Relaxed structures: Fm-3m NaF(100) on P-1 HfZrO4(001) [baddeleyite (001)]

5 cells of NaF(100) on 2 of HfZrO4(001), with [03-1] along [1-10]; the film is strained by +2.2% and +0.7% in the plane and −0.3% along its normal. The learned potential PET-MAD placed the film on the substrate, for up to three pairs of terminations. DFT then relaxed up to 6 Å on each side of the interface, with the rest of the substrate held and the rest of the film rigid, and the same atoms of each slab alone.

The interface (40 F, 16 Hf, 40 Na, 64 O and 16 Zr atoms), relaxed in r2SCAN+rVV10:
176
Lattice="-5.1058 5.1936 0 -5.1307 -5.1936 0 0 0 51.84" pbc="T T F"
O -7.438 -1.474 6.683
O -2.32 -1.474 6.683
O -5.143 -4.119 7.025
O -5.13 1.075 7.025
Zr -8.68 -0.184 7.579
Zr -3.561 -0.184 7.579
Hf -6.309 -2.714 7.86
Hf -6.297 2.479 7.86
O -4.774 -1.516 8.341
O -4.761 3.677 8.341
O -7.875 1.356 8.748
O -2.757 1.356 8.748
O -7.499 -1.195 9.253
O -2.381 -1.195 9.253
O -5.559 -3.468 9.789
O -5.547 1.725 9.789
Hf -3.865 -2.338 10.164
Hf -3.852 2.856 10.164
Zr -6.73 0.26 10.545
Zr -1.612 0.26 10.545
O -5.064 -0.885 10.909
O -5.051 4.308 10.909
O -8.319 1.36 11.505
O -3.2 1.36 11.505
O -7.856 -1.332 11.815
O -2.737 -1.332 11.815
O -6.02 0.894 12.501
O -0.902 0.894 12.501
Zr -9.411 -0.194 12.776
Zr -4.292 -0.194 12.776
Hf -7.201 -2.783 13.204
Hf -7.189 2.41 13.204
O -5.474 -1.713 13.481
O -5.461 3.48 13.481
O -8.753 1.296 14.184
O -3.635 1.296 14.184
O -8.27 -1.251 14.4
O -3.152 -1.251 14.4
O -6.444 -3.435 15.104
O -6.431 1.758 15.104
Hf -4.716 -2.366 15.381
Hf -4.704 2.828 15.381
Zr -7.612 0.239 15.809
Zr -2.494 0.239 15.809
O -5.885 -0.85 16.084
O -5.872 4.344 16.084
O -4.086 -3.826 16.796
O -4.074 1.368 16.796
O -8.694 -1.334 17.012
O -3.575 -1.334 17.012
O -6.883 0.883 17.724
O -1.764 0.883 17.724
Zr -5.155 -0.206 18
Zr -5.142 4.988 18
Hf -2.945 -2.794 18.428
Hf -2.933 2.399 18.428
O -6.336 -1.725 18.705
O -6.324 3.469 18.705
O -4.51 -3.909 19.408
O -4.497 1.284 19.408
O -4.014 -1.262 19.624
O -4.002 3.932 19.624
O -7.294 1.747 20.328
O -2.175 1.747 20.328
Hf -5.579 -2.377 20.605
Hf -5.566 2.817 20.605
Zr -8.475 0.228 21.033
Zr -3.357 0.228 21.033
O -6.747 -0.861 21.308
O -1.629 -0.861 21.308
O -4.944 -3.84 21.987
O -4.926 1.346 22.022
O -4.435 -1.342 22.205
O -4.435 3.839 22.311
O -7.719 0.893 22.906
O -2.6 0.935 22.968
Zr -6.011 -0.217 23.247
Zr -0.904 -0.22 23.214
Hf -3.797 -2.785 23.572
Hf -3.817 2.351 23.766
O -2.091 -1.708 23.909
O -7.314 -1.597 24.106
O -5.312 -3.923 24.526
O -5.353 1.219 24.625
O -4.803 -1.331 24.792
O -4.953 3.954 25.03
O -8.045 1.581 25.486
O -3.056 1.768 25.715
Hf -6.365 -2.53 25.779
Hf -6.636 2.947 25.895
Zr -9.285 0.263 26.199
Zr -4.504 0.206 26.425
O -2.73 -0.925 26.759
O -6.153 -0.956 26.945
O -5.435 -3.816 27.108
O -5.527 1.915 27.141
F -8.679 -0.572 27.948
F -4.502 0.201 28.758
Na -3.862 2.497 28.835
Na -5.556 -1.901 28.977
Na -2.555 -0.703 29.108
Na -6.647 1.542 29.085
Na -5.025 -4.655 29.292
F -3.588 -2.864 29.318
F -1.884 1.601 29.378
F -5.707 3.603 29.433
F -5.757 -1.626 31.388
Na -4.665 0.402 31.424
F -6.73 1.336 31.418
F -4.727 -4.772 31.536
Na -3.674 -2.715 31.496
F -2.684 -0.639 31.516
Na -1.704 1.474 31.53
F -3.732 2.507 31.525
Na -7.824 -0.668 31.558
Na -5.752 3.514 31.567
Na -5.738 -1.668 33.749
Na -4.742 -4.785 33.791
F -3.697 -2.717 33.771
F -7.794 -0.642 33.79
Na -2.683 -0.63 33.783
F -4.724 0.397 33.761
Na -6.76 1.425 33.76
F -1.65 1.459 33.789
Na -3.708 2.472 33.791
F -5.752 3.512 33.805
F -4.736 -4.792 36.059
Na -3.708 -2.714 36.059
F -5.752 -1.675 36.059
Na -7.797 -0.637 36.059
F -2.679 -0.637 36.059
Na -4.724 0.402 36.059
F -6.769 1.441 36.059
Na -1.65 1.441 36.059
F -3.695 2.479 36.059
Na -5.74 3.518 36.059
Na -4.736 -4.792 38.326
F -3.708 -2.714 38.326
Na -5.752 -1.675 38.326
F -7.797 -0.637 38.326
Na -2.679 -0.637 38.326
F -4.724 0.402 38.326
Na -6.769 1.441 38.326
F -1.65 1.441 38.326
Na -3.695 2.479 38.326
F -5.74 3.518 38.326
F -4.736 -4.792 40.593
Na -3.708 -2.714 40.593
F -5.752 -1.675 40.593
Na -7.797 -0.637 40.593
F -2.679 -0.637 40.593
Na -4.724 0.402 40.593
F -6.769 1.441 40.593
Na -1.65 1.441 40.593
F -3.695 2.479 40.593
Na -5.74 3.518 40.593
Na -4.73 -4.788 42.876
F -3.701 -2.71 42.872
Na -5.746 -1.671 42.876
F -7.79 -0.633 42.872
Na -2.673 -0.633 42.876
F -4.717 0.406 42.872
Na -6.762 1.445 42.876
F -1.644 1.445 42.872
Na -3.689 2.483 42.876
F -5.733 3.522 42.872
Na -3.707 -2.715 45.141
Na -7.796 -0.638 45.141
Na -4.723 0.401 45.141
Na -1.649 1.439 45.141
Na -5.739 3.517 45.141
F -4.735 -4.792 45.174
F -5.751 -1.675 45.174
F -2.677 -0.637 45.174
F -6.767 1.441 45.174
F -3.694 2.479 45.174

The strained slab of Fm-3m NaF(100) alone (40 F and 40 Na atoms), relaxed in r2SCAN+rVV10:
80
Lattice="-5.1058 5.1936 0 -5.1307 -5.1936 0 0 0 30.24" pbc="T T F"
F -3.71 -2.713 7.134
F -7.8 -0.635 7.131
F -4.727 0.404 7.131
F -1.654 1.445 7.133
F -5.743 3.522 7.133
Na -4.738 -4.785 7.164
Na -5.757 -1.675 7.167
Na -2.682 -0.634 7.165
Na -6.773 1.442 7.165
Na -3.7 2.484 7.164
F -4.74 -4.788 9.437
Na -3.712 -2.711 9.434
F -5.758 -1.671 9.438
Na -7.803 -0.636 9.432
F -2.683 -0.634 9.437
Na -4.729 0.404 9.431
F -6.773 1.443 9.436
Na -1.655 1.442 9.431
F -3.7 2.484 9.437
Na -5.745 3.519 9.432
Na -4.742 -4.789 11.717
F -3.711 -2.71 11.715
Na -5.758 -1.673 11.717
F -7.802 -0.632 11.716
Na -2.683 -0.634 11.717
F -4.727 0.406 11.716
Na -6.774 1.442 11.716
F -1.654 1.445 11.716
Na -3.7 2.482 11.716
F -5.744 3.521 11.715
F -4.74 -4.788 13.994
Na -3.712 -2.711 13.994
F -5.757 -1.672 13.994
Na -7.801 -0.633 13.994
F -2.683 -0.633 13.994
Na -4.728 0.406 13.994
F -6.773 1.444 13.994
Na -1.654 1.444 13.994
F -3.699 2.483 13.994
Na -5.744 3.522 13.994
Na -4.74 -4.788 16.261
F -3.712 -2.711 16.261
Na -5.757 -1.672 16.261
F -7.801 -0.633 16.261
Na -2.683 -0.633 16.261
F -4.728 0.406 16.261
Na -6.773 1.444 16.261
F -1.654 1.444 16.261
Na -3.699 2.483 16.261
F -5.744 3.522 16.261
F -4.74 -4.788 18.528
Na -3.712 -2.711 18.528
F -5.757 -1.672 18.528
Na -7.801 -0.633 18.528
F -2.683 -0.633 18.528
Na -4.728 0.406 18.528
F -6.773 1.444 18.528
Na -1.654 1.444 18.528
F -3.699 2.483 18.528
Na -5.744 3.522 18.528
Na -4.734 -4.784 20.811
F -3.705 -2.707 20.807
Na -5.75 -1.668 20.811
F -7.795 -0.629 20.807
Na -2.677 -0.629 20.811
F -4.721 0.41 20.807
Na -6.766 1.448 20.811
F -1.648 1.448 20.807
Na -3.693 2.487 20.811
F -5.737 3.526 20.807
F -4.739 -4.788 23.109
Na -3.711 -2.712 23.076
F -5.755 -1.672 23.109
Na -7.8 -0.635 23.076
F -2.681 -0.633 23.109
Na -4.727 0.404 23.076
F -6.771 1.444 23.109
Na -1.653 1.443 23.076
F -3.698 2.483 23.109
Na -5.743 3.52 23.076

The interface (40 F, 16 Hf, 40 Na, 64 O and 16 Zr atoms), relaxed in r2SCAN+rVV10:
176
Lattice="-5.1058 5.1936 0 -5.1307 -5.1936 0 0 0 51.84" pbc="T T F"
O -7.01 -1.061 6.61
O -1.892 -1.061 6.61
O -4.662 -3.581 6.931
O -4.649 1.612 6.931
Hf -3.125 -2.327 7.534
Hf -3.113 2.866 7.534
Zr -5.858 0.219 7.739
Zr -0.74 0.219 7.739
O -4.362 -1.016 8.274
O -4.349 4.178 8.274
O -7.433 1.336 8.67
O -2.315 1.336 8.67
O -7.093 -1.351 9.193
O -1.974 -1.351 9.193
O -5.138 -4.221 9.71
O -5.126 0.973 9.71
Zr -8.574 -0.189 10.103
Zr -3.456 -0.189 10.103
Hf -6.318 -2.779 10.486
Hf -6.305 2.415 10.486
O -4.654 -1.647 10.85
O -4.642 3.546 10.85
O -7.881 1.329 11.437
O -2.763 1.329 11.437
O -7.433 -1.22 11.753
O -2.314 -1.22 11.753
O -5.581 -3.424 12.425
O -5.569 1.769 12.425
Hf -3.854 -2.354 12.702
Hf -3.841 2.839 12.702
Zr -6.75 0.25 13.13
Zr -1.632 0.25 13.13
O -5.022 -0.838 13.405
O -5.01 4.355 13.405
O -8.329 1.379 14.117
O -3.211 1.379 14.117
O -7.831 -1.323 14.333
O -2.713 -1.323 14.333
O -6.02 0.894 15.045
O -0.902 0.894 15.045
Zr -9.411 -0.194 15.32
Zr -4.292 -0.194 15.32
Hf -7.201 -2.783 15.748
Hf -7.189 2.41 15.748
O -5.474 -1.713 16.025
O -5.461 3.48 16.025
O -8.753 1.296 16.729
O -3.635 1.296 16.729
O -8.27 -1.251 16.945
O -3.152 -1.251 16.945
O -6.444 -3.435 17.648
O -6.431 1.758 17.648
Hf -4.716 -2.366 17.926
Hf -4.704 2.828 17.926
Zr -7.612 0.239 18.354
Zr -2.494 0.239 18.354
O -5.885 -0.85 18.629
O -5.872 4.344 18.629
O -4.086 -3.826 19.341
O -4.074 1.368 19.341
O -8.694 -1.334 19.557
O -3.575 -1.334 19.557
O -6.883 0.883 20.269
O -1.764 0.883 20.269
Zr -5.155 -0.206 20.544
Zr -5.142 4.988 20.544
Hf -2.945 -2.794 20.972
Hf -2.933 2.399 20.972
O -6.336 -1.725 21.249
O -6.324 3.469 21.249
O -4.507 -3.913 21.942
O -4.467 1.275 21.894
O -4.022 -1.268 22.222
O -4.01 3.93 22.244
O -7.284 1.707 22.851
O -2.159 1.73 22.854
Hf -5.57 2.782 23.141
Hf -5.619 -2.333 23.199
Zr -3.336 0.23 23.553
Zr -8.503 0.263 23.622
O -6.798 -0.854 23.938
O -1.612 -0.928 23.899
O -4.895 1.305 24.374
O -4.922 -3.781 24.522
O -4.455 -1.274 24.96
O -4.361 3.805 25.076
O -2.466 1.007 25.428
O -7.698 1.076 25.539
Zr -5.946 0.089 25.794
Zr -1.013 -0.402 25.864
Hf -3.963 -2.849 26.257
Hf -3.323 2.48 26.325
O -2.312 -1.636 26.729
O -6.826 -1.488 26.715
O -5.078 -4.418 27.04
O -4.893 1.385 26.998
F -4.337 -2.321 28.354
F -2.757 1.972 28.402
Na -3.488 -0.246 28.683
Na -6.63 -1.323 29.023
Na -5.462 -4.588 29.192
Na -7.47 1.756 29.197
Na -4.736 2.711 29.281
F -1.513 -1.282 29.447
F -8.607 -0.377 29.363
F -5.56 0.577 29.492
F -5.578 -4.379 31.486
F -6.59 -1.473 31.512
Na -8.619 -0.341 31.541
F -7.646 1.772 31.548
Na -4.517 -2.339 31.598
Na -1.49 -1.334 31.599
F -3.515 -0.308 31.624
Na -5.582 0.665 31.617
Na -2.532 1.725 31.607
F -4.537 2.769 31.577
Na -5.575 -4.465 33.829
Na -6.608 -1.375 33.84
F -8.645 -0.322 33.832
Na -7.619 1.76 33.843
F -4.555 -2.394 33.859
F -1.473 -1.349 33.859
Na -3.527 -0.318 33.874
F -5.588 0.706 33.867
F -2.497 1.753 33.864
Na -4.547 2.791 33.85
F -5.586 -4.475 36.132
Na -4.557 -2.398 36.132
F -6.602 -1.359 36.132
Na -1.484 -1.359 36.132
Na -8.647 -0.321 36.132
F -3.529 -0.321 36.132
Na -5.573 0.718 36.132
F -7.618 1.757 36.132
Na -2.5 1.757 36.132
F -4.545 2.796 36.132
Na -5.586 -4.475 38.398
F -4.557 -2.398 38.398
Na -6.602 -1.359 38.398
F -1.484 -1.359 38.398
F -8.647 -0.321 38.398
Na -3.529 -0.321 38.398
F -5.573 0.718 38.398
Na -7.618 1.757 38.398
F -2.5 1.757 38.398
Na -4.545 2.796 38.398
F -5.586 -4.475 40.665
Na -4.557 -2.398 40.665
F -6.602 -1.359 40.665
Na -1.484 -1.359 40.665
Na -8.647 -0.321 40.665
F -3.529 -0.321 40.665
Na -5.573 0.718 40.665
F -7.618 1.757 40.665
Na -2.5 1.757 40.665
F -4.545 2.796 40.665
Na -5.579 -4.471 42.949
F -4.55 -2.394 42.944
Na -6.596 -1.355 42.949
F -1.477 -1.355 42.944
F -8.64 -0.317 42.944
Na -3.522 -0.317 42.949
F -5.566 0.722 42.944
Na -7.612 1.761 42.949
F -2.493 1.761 42.944
Na -4.538 2.799 42.949
F -5.584 -4.475 45.247
Na -4.556 -2.399 45.214
F -6.6 -1.359 45.247
Na -1.483 -1.361 45.214
Na -8.646 -0.322 45.214
F -3.527 -0.321 45.247
Na -5.572 0.717 45.214
F -7.616 1.757 45.247
Na -2.499 1.756 45.214
F -4.543 2.796 45.247
